Relaxed structures from a DFT study of gaseous Mo(NtBu)2H; name: bis(tert-butylimido)hydridomolybdenum

They can include metastable forms and fragments. An ion may have rearranged or come apart. Learned potentials proposed many of the starting structures.

The neutral form of Mo(NtBu)2H (8 C, 19 H, 1 Mo and 2 N atoms, doublet), relaxed in ωB97X-D3(BJ):
30
pbc="F F F"
Mo 0.381 -0.802 2.016
C 2.237 1.553 -0.287
C 2.305 0.02 -0.299
C 3.766 -0.45 -0.24
C 1.614 -0.544 -1.546
N 1.639 -0.475 0.887
H 2.719 1.95 0.619
H 1.189 1.891 -0.291
H 2.746 1.971 -1.171
H 3.815 -1.55 -0.225
H 4.323 -0.087 -1.118
H 4.255 -0.069 0.669
H 0.57 -0.202 -1.595
H 1.617 -1.644 -1.523
H 2.132 -0.21 -2.46
C -1.945 1.16 -0.095
C -2.267 -0.229 0.47
C -3.573 -0.186 1.277
C -2.372 -1.264 -0.659
N -1.206 -0.627 1.371
H -1.816 1.884 0.724
H -1.014 1.132 -0.679
H -2.759 1.509 -0.751
H -3.787 -1.173 1.714
H -3.491 0.544 2.097
H -4.417 0.102 0.631
H -1.426 -1.322 -1.217
H -3.178 -0.993 -1.359
H -2.589 -2.261 -0.245
H 0.533 0.373 3.282

The cation of Mo(NtBu)2H (8 C, 19 H, 1 Mo and 2 N atoms, charge +1, singlet), relaxed in ωB97X-D3(BJ):
30
pbc="F F F"
Mo 0.602 -1.603 1.488
C 1.991 1.804 0.448
C 2.207 0.442 -0.225
C 3.703 0.134 -0.385
C 1.481 0.346 -1.571
N 1.664 -0.574 0.667
H 2.407 2.594 -0.194
H 0.921 2.008 0.601
H 2.505 1.848 1.42
H 3.852 -0.859 -0.833
H 4.217 0.167 0.587
H 4.162 0.885 -1.045
H 1.58 -0.663 -1.997
H 0.414 0.584 -1.466
H 1.926 1.065 -2.274
C -1.946 0.983 0.475
C -2.142 -0.536 0.477
C -2.253 -1.1 -0.947
C -3.36 -0.933 1.323
N -0.983 -1.168 1.09
H -1.789 1.363 1.496
H -1.091 1.274 -0.149
H -2.846 1.466 0.067
H -1.363 -0.854 -1.542
H -3.136 -0.664 -1.438
H -2.373 -2.193 -0.926
H -3.477 -2.027 1.353
H -3.265 -0.556 2.353
H -4.27 -0.5 0.882
H 0.66 -2.734 0.264

The anion of Mo(NtBu)2H (8 C, 19 H, 1 Mo and 2 N atoms, charge -1, triplet), relaxed in ωB97X-D3(BJ):
30
pbc="F F F"
Mo 0.55 0.403 1.661
C 3.94 0.991 -0.665
C 2.494 0.493 -0.853
C 2.516 -0.946 -1.403
C 1.764 1.409 -1.853
N 1.815 0.516 0.407
H 4.464 0.347 0.059
H 3.931 2.015 -0.258
H 4.502 0.989 -1.617
H 1.483 -1.308 -1.53
H 3.04 -1.006 -2.375
H 3.02 -1.611 -0.685
H 1.725 2.436 -1.456
H 0.727 1.061 -1.983
H 2.264 1.424 -2.839
C -2.962 0.612 0.042
C -2.439 -0.462 1.015
C -3.44 -0.633 2.174
C -2.291 -1.799 0.265
N -1.169 -0.059 1.538
H -3.052 1.577 0.567
H -2.245 0.744 -0.783
H -3.948 0.341 -0.378
H -3.065 -1.392 2.879
H -3.538 0.316 2.723
H -4.438 -0.943 1.813
H -1.571 -1.682 -0.56
H -3.256 -2.148 -0.149
H -1.898 -2.568 0.948
H 1.077 0.885 3.296
